Relaxed structures: In0.1875Al0.6875Ga0.125As/GaAs0.8125P0.1875 on GaAs(001)

Each layer is strained to the substrate's lattice, and an alloy is one quasirandom cell.

Bulk In0.1875Al0.6875Ga0.125As, strained in its (001) plane (11 Al, 16 As, 2 Ga and 3 In atoms), relaxed in r2SCAN+rVV10:
32
Lattice="7.9917 0 0 0 7.9917 0 0 0 11.6492" pbc="T T T"
Al 4.027 4.025 0.727
Al 7.964 4.03 0.725
Al 4.03 7.962 0.729
In 7.96 7.961 0.728
As 1.997 4.096 2.095
As 5.997 4.008 2.207
As 2.095 7.897 2.185
As 5.896 7.989 2.296
In 2.006 2.021 3.663
Al 5.979 2.017 3.674
Al 2.011 5.976 3.658
Al 5.981 5.98 3.662
As 4.006 5.978 5.093
As 7.981 5.985 5.073
As 4.088 2.006 5.206
As 7.898 1.999 5.186
Al 4.024 7.955 6.549
Al 4.023 4.026 6.554
Al 7.96 4.026 6.557
Ga 7.959 7.954 6.555
As 2.006 4.089 7.905
As 2 7.9 7.925
As 5.979 4.005 8.009
As 5.986 7.981 8.03
In 2.021 2.009 9.443
Al 5.976 2.011 9.444
Ga 2.016 5.982 9.438
Al 5.98 5.981 9.436
As 7.983 5.899 10.811
As 7.896 2.096 10.918
As 4.013 5.996 10.898
As 4.097 1.995 11.008

A superlattice of the two layers (17 Al, 44 As, 26 Ga, 5 In and 4 P atoms), relaxed in r2SCAN:
96
Lattice="7.9917 0 0 0 7.9917 0 0 0 34.1941" pbc="T T T"
Al 7.973 4.014 0.742
Al 4.015 4.055 0.727
Al 4.018 7.931 0.723
In 7.97 7.978 0.746
As 2 4.105 2.112
As 5.991 3.993 2.197
As 2.103 7.884 2.2
As 5.888 0.003 2.284
Al 5.983 5.977 3.642
In 2.02 2.019 3.66
Al 5.971 2.013 3.67
Al 2.009 5.975 3.676
As 4.015 5.976 5.087
As 7.972 5.983 5.068
As 4.093 2.004 5.209
As 7.899 1.997 5.168
Al 4.027 4.025 6.547
Al 7.955 4.02 6.543
Al 4.026 7.952 6.541
Ga 7.955 7.956 6.541
As 2.004 4.085 7.886
As 1.998 7.901 7.907
As 5.981 4.002 7.998
As 5.986 7.982 8.017
In 2.018 2.008 9.43
Al 5.976 2.009 9.428
Ga 2.012 5.98 9.412
Al 5.98 5.98 9.416
As 7.98 5.899 10.786
As 7.891 2.093 10.903
As 4.012 5.996 10.87
As 4.099 1.993 10.988
Al 4.028 4.028 12.344
Al 7.958 4.033 12.345
Al 4.031 7.958 12.353
In 7.953 7.955 12.358
As 1.996 4.098 13.7
As 5.994 4.019 13.827
As 2.097 7.895 13.802
As 5.89 7.981 13.93
In 2.006 2.028 15.267
Al 5.98 2.026 15.281
Al 2.016 5.97 15.264
Al 5.976 5.976 15.304
As 0.009 5.99 16.68
As 3.986 5.969 16.72
As 4.087 2.021 16.797
As 7.897 2.004 16.782
Ga 4.007 7.974 18.139
Ga 7.98 7.961 18.144
Ga 4.007 4.013 18.184
Ga 7.979 4.029 18.155
As 2.001 7.982 19.543
As 1.993 4.008 19.561
As 5.997 4.027 19.589
As 5.99 7.962 19.57
Ga 1.992 1.995 20.945
Ga 5.999 1.995 20.946
Ga 2.038 5.998 20.987
Ga 5.954 5.998 21.023
As 3.995 1.998 22.341
As 0 1.996 22.367
As 0.008 5.997 22.378
P 3.988 5.996 22.356
Ga 3.993 4.039 23.711
Ga 3.993 7.95 23.711
Ga 0.002 0.001 23.781
Ga 0.002 3.996 23.78
As 2.022 4.001 25.158
As 5.969 4.003 25.155
As 2.021 7.987 25.154
As 5.971 7.986 25.151
Ga 2.052 1.996 26.558
Ga 5.94 1.996 26.559
Ga 2.045 5.998 26.568
Ga 5.947 5.998 26.569
As 0.003 1.996 27.929
P 3.994 1.99 27.915
As 0.001 5.997 27.933
P 3.995 6.002 27.919
Ga 3.994 0.003 29.25
Ga 3.994 3.994 29.211
Ga 0.004 4 29.336
Ga 0.004 7.988 29.345
As 5.965 0.002 30.705
As 2.047 4.004 30.683
As 5.947 3.995 30.668
As 2.03 7.987 30.719
Ga 2.039 2.015 32.098
Ga 5.957 2.015 32.095
Ga 2.077 5.98 32.13
Ga 5.923 5.979 32.091
As 0.001 2.094 33.445
As 7.976 5.899 33.413
P 4.023 5.991 33.527
As 3.999 1.999 33.569
